La10PN (P2/m)

This crystal was modelled from Y5N (R-3m; itself a constructed crystal) by replacing 50% of the N by P in an ordered pattern, then replacing Y by La.

How was it computed?
PBEsol: plane-wave DFT, gave the structure
HSE06: hybrid DFT, relaxed for itself

Computing times, on virtual CPUs of a shared AMD EPYC server
Method | k-points | One run
PBEsol | 10×6×2 | 2.4 min on 1 CPU
r2SCAN | 10×6×2 | 1.7 min on 2 CPUs
HSE06 | 10×6×2 | 82 s on 8 CPUs
One run is the wall time to compute the 12-atom cell from scratch, at fixed geometry with those k-points, plus any analysis of its bands, orbitals and charges, which differs between methods.

The formation energy's elemental references include orthorhombic P. HSE06 tends to make a metal's bands too wide and its moments too large, so a GGA is often nearer to measurement. The density of states is a broadened average over interpolated bands, and can be 20% or more from the value at the Fermi level itself.

Where are the atoms?
The crystal is monoclinic (P2/m). Its primitive cell in JSON:
{"lattice_angstrom": [[0.0, -3.7261, 0.0], [-6.5614, 0.0, -0.0138], [2.2154, 0.0, -15.5877]], "species": ["P", "N", "La", "La", "La", "La", "La", "La", "La", "La", "La", "La"], "fractional": [[0.5, 0.0, 0.5], [0.0, 0.5, 0.5], [0.0, 0.0, 0.0], [0.5, 0.5, 0.0], [0.0, 0.7651, 0.3969], [0.5, 0.3268, 0.4046], [0.0, 0.2349, 0.6031], [0.5, 0.6732, 0.5954], [0.5, 0.11, 0.816], [0.0, 0.6108, 0.8177], [0.5, 0.89, 0.184], [0.0, 0.3892, 0.1823]]}

What is known of its stability?
At 0 K, PBEsol finds no imaginary vibration at the zone centre, though r2SCAN in a DFT program finds a vibration that is very soft or unstable.

What does the calculation predict?
Formation energy (eV/atom): PBEsol gives −0.429, HSE06 gives −0.477
Volume per atom (Å³): PBEsol gives 31.77, HSE06 gives 35.15
Bulk modulus (GPa): PBEsol gives 28
Density of states within 0.4 eV of E_F (states/eV per atom): PBEsol gives 1.31, HSE06 gives 0.99

It has no band gap in PBEsol, and the states at the Fermi level are mainly La d. It has none in HSE06 either.